Relaxed structures from a DFT study of these cases:
- the reaction Ir(hfac)* → Ir(hfac)(g) at the added Ir atom (originally bonded to 3 Ir) on Ir(111) with an adatom
- the reaction Ir* + Hhfac(g) → Ir(hfac)(g) + 0.5 H2(g) at the added Ir atom (originally bonded to 3 Ir) on Ir(111) with an adatom
- the etch reaction Ir(s) + Hhfac(g) → Ir(hfac)(g) + 0.5 H2(g) of bulk Ir (Fm-3m)
- the added Ir atom (originally bonded to 3 Ir) carrying 1 hfac on Ir(111) with an adatom
- the reaction Ir* + Hhfac(g) → Ir(hfac)* + 0.5 H2(g) at the added Ir atom (originally bonded to 3 Ir) on Ir(111) with an adatom

They can include metastable forms and reference structures, such as a clean host or a free molecule. Learned potentials proposed many of the starting structures, and made any amorphous part.

A slab (C5F6HIr76O2), relaxed in r2SCAN+rVV10 with the first 25 atoms held:
90
Lattice="13.5546 0 0 6.7773 11.7386 0 0 0 25" pbc="T T F"
Ir 1.356 0.783 6
Ir 4.066 0.783 6
Ir 6.777 0.783 6
Ir 9.488 0.783 6
Ir 12.199 0.783 6
Ir 2.711 3.13 6
Ir 5.422 3.13 6
Ir 8.133 3.13 6
Ir 10.844 3.13 6
Ir 13.555 3.13 6
Ir 4.066 5.478 6
Ir 6.777 5.478 6
Ir 9.488 5.478 6
Ir 12.199 5.478 6
Ir 14.91 5.478 6
Ir 5.422 7.826 6
Ir 8.133 7.826 6
Ir 10.844 7.826 6
Ir 13.555 7.826 6
Ir 16.265 7.826 6
Ir 6.777 10.173 6
Ir 9.488 10.173 6
Ir 12.199 10.173 6
Ir 14.91 10.173 6
Ir 17.621 10.173 6
Ir 2.714 1.564 8.148
Ir 5.42 1.566 8.149
Ir 8.133 1.565 8.149
Ir 10.843 1.57 8.148
Ir 13.555 1.566 8.146
Ir 4.068 3.91 8.147
Ir 6.785 3.916 8.146
Ir 14.903 3.917 8.148
Ir 16.265 6.26 8.147
Ir 6.782 8.606 8.147
Ir 14.905 8.606 8.148
Ir 10.844 10.947 8.146
Ir 13.555 10.956 8.15
Ir 9.492 3.923 8.166
Ir 12.188 3.921 8.173
Ir 5.424 6.261 8.151
Ir 8.147 6.26 8.164
Ir 10.841 6.263 8.154
Ir 13.542 6.266 8.174
Ir 9.497 8.597 8.163
Ir 12.191 8.6 8.165
Ir 17.622 8.609 8.151
Ir 8.134 10.954 8.151
Ir 16.266 10.956 8.151
Ir 18.976 10.955 8.151
Ir -0.001 -0.001 10.3
Ir 2.706 0.011 10.302
Ir 5.426 0.008 10.303
Ir 8.132 0 10.3
Ir 1.365 2.334 10.301
Ir 4.067 2.347 10.302
Ir 6.773 2.34 10.303
Ir 9.479 2.337 10.304
Ir 12.209 2.335 10.303
Ir 2.728 4.693 10.301
Ir 5.408 4.694 10.301
Ir 8.104 4.683 10.31
Ir 13.582 4.68 10.309
Ir 4.068 7.044 10.301
Ir 6.774 7.042 10.305
Ir 14.925 7.042 10.304
Ir 8.133 9.395 10.305
Ir 10.84 9.42 10.311
Ir 13.558 9.402 10.305
Ir 16.272 9.393 10.3
Ir 18.968 9.395 10.3
Ir 17.623 11.733 10.3
Ir 10.852 4.605 10.351
Ir 9.397 7.097 10.375
Ir 12.287 7.079 10.36
Ir 10.898 6.206 12.207
O 12.239 5.405 13.537
O 9.74 6.648 13.813
F 13.462 3.335 14.848
C 12.111 5.261 14.784
C 9.957 6.341 15.032
F 14.426 5.238 15.222
C 13.304 4.536 15.416
F 7.65 6.328 15.508
C 11.043 5.679 15.577
C 8.817 6.812 15.941
F 8.746 8.149 15.928
H 11.063 5.486 16.637
F 13.145 4.358 16.733
F 8.988 6.418 17.209

A slab (C5F6HIr76O2), relaxed in r2SCAN+rVV10 with the first 25 atoms held:
90
Lattice="13.5546 0 0 6.7773 11.7386 0 0 0 25" pbc="T T F"
Ir 1.356 0.783 6
Ir 4.066 0.783 6
Ir 6.777 0.783 6
Ir 9.488 0.783 6
Ir 12.199 0.783 6
Ir 2.711 3.13 6
Ir 5.422 3.13 6
Ir 8.133 3.13 6
Ir 10.844 3.13 6
Ir 13.555 3.13 6
Ir 4.066 5.478 6
Ir 6.777 5.478 6
Ir 9.488 5.478 6
Ir 12.199 5.478 6
Ir 14.91 5.478 6
Ir 5.422 7.826 6
Ir 8.133 7.826 6
Ir 10.844 7.826 6
Ir 13.555 7.826 6
Ir 16.265 7.826 6
Ir 6.777 10.173 6
Ir 9.488 10.173 6
Ir 12.199 10.173 6
Ir 14.91 10.173 6
Ir 17.621 10.173 6
Ir 2.71 1.568 8.148
Ir 8.133 1.571 8.147
Ir 13.556 1.568 8.147
Ir 4.074 3.917 8.145
Ir 12.192 3.918 8.148
Ir 14.911 3.911 8.149
Ir 13.555 6.261 8.148
Ir 12.195 8.605 8.148
Ir 17.625 8.605 8.147
Ir 8.133 10.948 8.147
Ir 10.843 10.956 8.145
Ir 18.977 10.955 8.147
Ir 5.423 1.567 8.151
Ir 10.843 1.567 8.151
Ir 6.782 3.927 8.164
Ir 9.481 3.925 8.164
Ir 5.434 6.256 8.164
Ir 8.132 6.257 8.155
Ir 10.832 6.26 8.168
Ir 16.266 6.261 8.15
Ir 6.78 8.595 8.172
Ir 9.487 8.595 8.173
Ir 14.91 8.609 8.151
Ir 13.555 10.957 8.151
Ir 16.265 10.956 8.151
Ir 2.719 0.015 10.301
Ir 5.424 0.001 10.3
Ir 10.843 0 10.301
Ir 13.548 0.016 10.301
Ir 1.357 2.349 10.302
Ir 4.059 2.339 10.302
Ir 6.775 2.346 10.305
Ir 9.492 2.345 10.305
Ir 12.209 2.336 10.302
Ir 5.399 4.679 10.311
Ir 10.869 4.677 10.31
Ir 13.565 4.696 10.303
Ir 16.258 4.695 10.303
Ir 12.214 7.041 10.304
Ir 14.911 7.042 10.299
Ir 17.611 7.04 10.305
Ir 8.132 9.422 10.309
Ir 10.85 9.406 10.303
Ir 13.559 9.395 10.3
Ir 16.26 9.396 10.3
Ir 18.971 9.404 10.304
Ir 14.911 11.729 10.301
Ir 8.138 4.588 10.376
Ir 6.697 7.104 10.359
Ir 9.562 7.094 10.351
Ir 8.167 6.333 12.204
O 7.95 7.883 13.531
O 8.534 5.153 13.814
C 8.105 7.866 14.784
C 8.616 5.51 15.035
F 8.838 10.094 14.964
F 6.705 9.737 15.087
C 7.904 9.247 15.415
F 10.132 3.792 15.571
C 8.432 6.769 15.58
F 8.024 3.384 15.858
C 8.967 4.329 15.946
H 8.533 6.901 16.645
F 7.989 9.208 16.751
F 9.071 4.695 17.23

A slab (C5F6HIr76O2), relaxed in r2SCAN+rVV10 with the first 25 atoms held:
90
Lattice="13.5546 0 0 6.7773 11.7386 0 0 0 25" pbc="T T F"
Ir 1.356 0.783 6
Ir 4.066 0.783 6
Ir 6.777 0.783 6
Ir 9.488 0.783 6
Ir 12.199 0.783 6
Ir 2.711 3.13 6
Ir 5.422 3.13 6
Ir 8.133 3.13 6
Ir 10.844 3.13 6
Ir 13.555 3.13 6
Ir 4.066 5.478 6
Ir 6.777 5.478 6
Ir 9.488 5.478 6
Ir 12.199 5.478 6
Ir 14.91 5.478 6
Ir 5.422 7.826 6
Ir 8.133 7.826 6
Ir 10.844 7.826 6
Ir 13.555 7.826 6
Ir 16.265 7.826 6
Ir 6.777 10.173 6
Ir 9.488 10.173 6
Ir 12.199 10.173 6
Ir 14.91 10.173 6
Ir 17.621 10.173 6
Ir 2.711 1.561 8.15
Ir 5.426 1.567 8.143
Ir 13.55 1.568 8.143
Ir 4.064 3.911 8.142
Ir 9.488 3.915 8.144
Ir 14.912 3.911 8.142
Ir 5.422 6.261 8.149
Ir 13.554 6.261 8.149
Ir 14.909 8.613 8.15
Ir 17.621 8.613 8.15
Ir 8.136 10.95 8.149
Ir 10.84 10.95 8.149
Ir 8.143 1.575 8.168
Ir 10.833 1.575 8.166
Ir 6.781 3.91 8.154
Ir 12.195 3.91 8.155
Ir 8.132 6.255 8.17
Ir 10.844 6.255 8.172
Ir 16.265 6.265 8.15
Ir 6.78 8.607 8.151
Ir 9.488 8.586 8.167
Ir 12.196 8.607 8.151
Ir 13.558 10.961 8.153
Ir 16.266 10.963 8.151
Ir 18.973 10.961 8.153
Ir 8.137 0.012 10.306
Ir 10.84 0.012 10.306
Ir 1.366 2.346 10.301
Ir 4.056 2.347 10.3
Ir 6.761 2.335 10.302
Ir 12.215 2.334 10.302
Ir 5.41 4.689 10.296
Ir 8.033 4.726 10.33
Ir 10.944 4.727 10.334
Ir 13.565 4.689 10.296
Ir 16.265 4.7 10.295
Ir 14.92 7.046 10.3
Ir 17.612 7.046 10.301
Ir 6.752 7.079 10.308
Ir 12.225 7.079 10.308
Ir 8.131 9.389 10.304
Ir 10.845 9.389 10.304
Ir 13.562 9.404 10.303
Ir 16.266 9.397 10.303
Ir 18.969 9.403 10.303
Ir 6.784 11.732 10.301
Ir 9.488 11.737 10.303
Ir 12.193 11.732 10.301
Ir 9.488 2.387 10.356
Ir 9.488 6.991 10.378
Ir 9.483 4.805 12.296
O 9.458 3.392 13.706
O 9.415 6.193 13.712
C 9.37 3.572 14.964
C 9.321 5.992 14.97
F 8.327 1.493 15.325
F 8.237 8.056 15.291
F 10.484 1.57 15.499
C 9.292 4.78 15.642
F 10.382 8.001 15.584
C 9.354 2.248 15.728
C 9.247 7.308 15.743
H 9.209 4.777 16.717
F 9.241 2.437 17.049
F 9.064 7.106 17.054

A slab (C5F6HIr76O2), relaxed in r2SCAN+rVV10 with the first 25 atoms held:
90
Lattice="13.5546 0 0 6.7773 11.7386 0 0 0 25" pbc="T T F"
Ir 1.356 0.783 6
Ir 4.066 0.783 6
Ir 6.777 0.783 6
Ir 9.488 0.783 6
Ir 12.199 0.783 6
Ir 2.711 3.13 6
Ir 5.422 3.13 6
Ir 8.133 3.13 6
Ir 10.844 3.13 6
Ir 13.555 3.13 6
Ir 4.066 5.478 6
Ir 6.777 5.478 6
Ir 9.488 5.478 6
Ir 12.199 5.478 6
Ir 14.91 5.478 6
Ir 5.422 7.826 6
Ir 8.133 7.826 6
Ir 10.844 7.826 6
Ir 13.555 7.826 6
Ir 16.265 7.826 6
Ir 6.777 10.173 6
Ir 9.488 10.173 6
Ir 12.199 10.173 6
Ir 14.91 10.173 6
Ir 17.621 10.173 6
Ir 2.712 1.568 8.148
Ir 5.421 1.568 8.147
Ir 10.844 1.571 8.147
Ir 4.066 3.911 8.149
Ir 6.784 3.918 8.146
Ir 14.903 3.918 8.146
Ir 5.422 6.261 8.149
Ir 16.266 6.261 8.149
Ir 6.781 8.605 8.148
Ir 14.906 8.605 8.148
Ir 10.844 10.948 8.147
Ir 8.133 10.956 8.146
Ir 13.554 10.956 8.146
Ir 8.134 1.567 8.151
Ir 13.553 1.567 8.151
Ir 9.494 3.926 8.164
Ir 12.193 3.926 8.164
Ir 8.144 6.258 8.166
Ir 10.844 6.257 8.153
Ir 13.543 6.257 8.165
Ir 9.489 8.595 8.174
Ir 12.198 8.594 8.174
Ir 17.621 8.609 8.151
Ir 16.266 10.956 8.151
Ir 18.975 10.957 8.151
Ir 2.704 0.015 10.301
Ir 5.429 0.015 10.301
Ir 8.134 0.001 10.301
Ir 13.553 0.001 10.3
Ir 1.363 2.338 10.302
Ir 4.066 2.349 10.302
Ir 6.769 2.338 10.302
Ir 9.486 2.346 10.305
Ir 12.201 2.346 10.305
Ir 2.719 4.695 10.303
Ir 5.413 4.695 10.303
Ir 8.108 4.677 10.31
Ir 13.579 4.678 10.31
Ir 4.066 7.042 10.3
Ir 6.764 7.04 10.304
Ir 14.922 7.04 10.304
Ir 8.126 9.406 10.304
Ir 10.844 9.422 10.309
Ir 13.562 9.406 10.304
Ir 16.27 9.396 10.3
Ir 18.972 9.395 10.3
Ir 17.621 11.73 10.301
Ir 10.843 4.593 10.376
Ir 9.415 7.097 10.354
Ir 12.273 7.099 10.356
Ir 10.835 6.343 12.21
O 10.867 7.917 13.524
O 10.764 5.13 13.832
C 10.817 7.885 14.785
F 9.828 10.016 14.941
C 10.729 5.479 15.059
F 11.986 9.906 15.086
C 10.846 9.284 15.407
C 10.748 6.753 15.597
F 9.54 3.563 15.733
F 11.703 3.461 15.785
C 10.652 4.262 15.987
H 10.711 6.872 16.668
F 10.754 9.243 16.743
F 10.637 4.612 17.279

A molecule (C5F6HIrO2), relaxed in r2SCAN+rVV10:
15
C5F6HIrO2
Ir -1.516 -1.433 1.823
O -0.696 -2.07 0.269
C -0.032 -1.216 -0.44
C 0.574 -1.859 -1.673
F -0.385 -2.361 -2.466
F 1.386 -2.871 -1.334
F 1.286 -0.983 -2.393
C 0.147 0.137 -0.174
C -0.355 0.845 0.912
C -0.079 2.329 1.076
F -1.224 3.026 1.091
F 0.681 2.806 0.083
F 0.554 2.571 2.233
O -1.081 0.384 1.878
H 0.739 0.695 -0.884

A molecule (C5F6HIrO2), relaxed in r2SCAN+rVV10:
15
C5F6HIrO2
Ir 1.424 0.318 -2.354
O 1.061 -1.275 -1.447
C 0.368 -1.187 -0.358
C 0.152 -2.546 0.282
F 1.325 -3.102 0.624
F -0.456 -3.384 -0.57
F -0.601 -2.462 1.386
C -0.143 -0.031 0.222
C -0.01 1.268 -0.255
C -0.616 2.443 0.491
F 0.34 3.295 0.892
F -1.294 2.046 1.575
F -1.458 3.125 -0.297
O 0.611 1.649 -1.325
H -0.702 -0.156 1.137
